Relaxed crystal structures

YCo3Ge2 (P6/mmm), relaxed in r2SCAN:
{"group": "P6/mmm", "cell": {"a": 5.253, "c": 3.59}, "sites": [["Y", "1a", 0, 0, 0], ["Co", "3g", 0.5, 0, 0.5], ["Ge", "2c", "1/3", "2/3", 0]]}

YRh3Sn2 (P6/mmm), relaxed in r2SCAN:
{"group": "P6/mmm", "cell": {"a": 5.733, "c": 4.075}, "sites": [["Y", "1a", 0, 0, 0], ["Rh", "3g", 0.5, 0, 0.5], ["Sn", "2c", "1/3", "2/3", 0]]}

ScRh3Sn2 (P6mm), relaxed in r2SCAN:
{"group": "P6mm", "cell": {"a": 5.561, "c": 4.288}, "sites": [["Sc", "1a", 0, 0, 0], ["Rh", "3c", 0.5, 0, 0.079], ["Sn", "2b", "1/3", "2/3", 0.5779]]}

ScIr3Sn2 (P6/mmm), relaxed in r2SCAN:
{"group": "P6/mmm", "cell": {"a": 5.606, "c": 4.325}, "sites": [["Sc", "1a", 0, 0, 0], ["Ir", "3f", 0.5, 0, 0], ["Sn", "2d", "1/3", "2/3", 0.5]]}

LuIr3Sn2 (P6mm), relaxed in r2SCAN:
{"group": "P6mm", "cell": {"a": 5.668, "c": 4.288}, "sites": [["Lu", "1a", 0, 0, 0], ["Ir", "3c", 0.5, 0, 0.1452], ["Sn", "2b", "1/3", "2/3", 0.6423]]}

ScRh3Ge2 (P6mm), relaxed in r2SCAN:
{"group": "P6mm", "cell": {"a": 5.454, "c": 3.822}, "sites": [["Sc", "1a", 0, 0, 0], ["Rh", "3c", 0.5, 0, 0.3053], ["Ge", "2b", "1/3", "2/3", 0.8016]]}

ScRh3Ge2 (Imma), relaxed in r2SCAN:
{"group": "Imma", "cell": {"a": 7.33, "b": 9.48, "c": 5.626}, "sites": [["Sc", "4e", 0, 0.25, 0.6529], ["Rh", "4c", 0.25, 0.25, 0.25], ["Rh", "8f", 0.2904, 0, 0], ["Ge", "8h", 0, 0.079, 0.1894]]}

ScRh3Ge2 (Imma), relaxed in LDA:
{"group": "Imma", "cell": {"a": 7.27, "b": 9.358, "c": 5.523}, "sites": [["Sc", "4e", 0, 0.25, 0.6598], ["Rh", "4c", 0.25, 0.25, 0.25], ["Rh", "8f", 0.2903, 0, 0], ["Ge", "8h", 0, 0.0805, 0.189]]}

CeIr3Sn2 (P6mm), relaxed in r2SCAN:
{"group": "P6mm", "cell": {"a": 5.754, "c": 4.249}, "sites": [["Ce", "1a", 0, 0, 0], ["Ir", "3c", 0.5, 0, 0.2396], ["Sn", "2b", "1/3", "2/3", 0.7336]]}

ScIr3Sn2 (P-6m2), relaxed in r2SCAN:
{"group": "P-6m2", "cell": {"a": 5.572, "c": 4.422}, "sites": [["Sn", "1a", 0, 0, 0], ["Ir", "3j", 0.5005, 0.4995, 0], ["Sc", "1d", "1/3", "2/3", 0.5], ["Sn", "1f", "2/3", "1/3", 0.5]]}

LuIr3Sn2 (Imma), relaxed in r2SCAN:
{"group": "Imma", "cell": {"a": 8, "b": 9.86, "c": 5.976}, "sites": [["Lu", "4e", 0, 0.25, 0.645], ["Ir", "4c", 0.25, 0.25, 0.25], ["Ir", "8f", 0.2841, 0, 0], ["Sn", "8h", 0, 0.0815, 0.1956]]}

YIr3Sn2 (P6mm), relaxed in r2SCAN:
{"group": "P6mm", "cell": {"a": 5.703, "c": 4.252}, "sites": [["Y", "1a", 0, 0, 0], ["Ir", "3c", 0.5, 0, 0.2086], ["Sn", "2b", "1/3", "2/3", 0.7043]]}

YIr3Sn2 (Pmmn), relaxed in r2SCAN:
{"group": "Pmmn", "origin": 2, "cell": {"a": 5.71, "b": 9.907, "c": 4.257}, "sites": [["Y", "2a", 0.25, 0.25, 0.1808], ["Ir", "2b", 0.25, 0.75, 1.002], ["Ir", "4c", 0, 0, 0], ["Sn", "4e", 0.25, 0.5833, 0.4992]]}

YIr3Sn2 (R3m), relaxed in r2SCAN:
{"group": "R3m", "cell": {"a": 5.671, "c": 38.189}, "sites": [["Y", "3a", 0, 0, 0.9605], ["Y", "3a", 0, 0, 0.0847], ["Y", "3a", 0, 0, 0.2538], ["Ir", "9b", 0.4968, 0.5032, -0.0132], ["Ir", "9b", 0.4983, 0.5017, 0.0988], ["Ir", "9b", 0.508, 0.492, 0.2121], ["Sn", "3a", 0, 0, 0.1764], ["Sn", "3a", 0, 0, 0.3757], ["Sn", "3a", 0, 0, 0.4894], ["Sn", "3a", 0, 0, 0.5986], ["Sn", "3a", 0, 0, 0.709], ["Sn", "3a", 0, 0, 0.8201]]}

GdIr3Sn2 (P6mm), relaxed in r2SCAN:
{"group": "P6mm", "cell": {"a": 5.717, "c": 4.244}, "sites": [["Gd", "1a", 0, 0, 0], ["Ir", "3c", 0.5, 0, 0.2277], ["Sn", "2b", "1/3", "2/3", 0.7229]]}

YbRh3Ge2 (Imma), relaxed in r2SCAN:
{"group": "Imma", "cell": {"a": 7.361, "b": 9.713, "c": 5.618}, "sites": [["Yb", "4e", 0, 0.25, 0.7111], ["Rh", "4c", 0.25, 0.25, 0.25], ["Rh", "8f", 0.2811, 0, 0], ["Ge", "8h", 0, 0.0811, 0.2036]]}

LuIr3Ge2 (Imma), relaxed in LDA:
{"group": "Imma", "cell": {"a": 7.402, "b": 9.536, "c": 5.519}, "sites": [["Lu", "4e", 0, 0.25, 0.6908], ["Ir", "4c", 0.25, 0.25, 0.25], ["Ir", "8f", 0.284, 0, 0], ["Ge", "8h", 0, 0.0821, 0.1956]]}

YbIr3Ge2 (Imma), relaxed in r2SCAN:
{"group": "Imma", "cell": {"a": 7.472, "b": 9.731, "c": 5.606}, "sites": [["Yb", "4e", 0, 0.25, 0.7175], ["Ir", "4c", 0.25, 0.25, 0.25], ["Ir", "8f", 0.2756, 0, 0], ["Ge", "8h", 0, 0.0822, 0.2091]]}

ScRh3Ge2 (P-3m1), relaxed in r2SCAN:
{"group": "P-3m1", "cell": {"a": 4.319, "c": 5.548}, "sites": [["Sc", "1b", 0, 0, 0.5], ["Rh", "1a", 0, 0, 0], ["Rh", "2d", "1/3", "2/3", 0.2437], ["Ge", "2d", "1/3", "2/3", 0.7883]]}
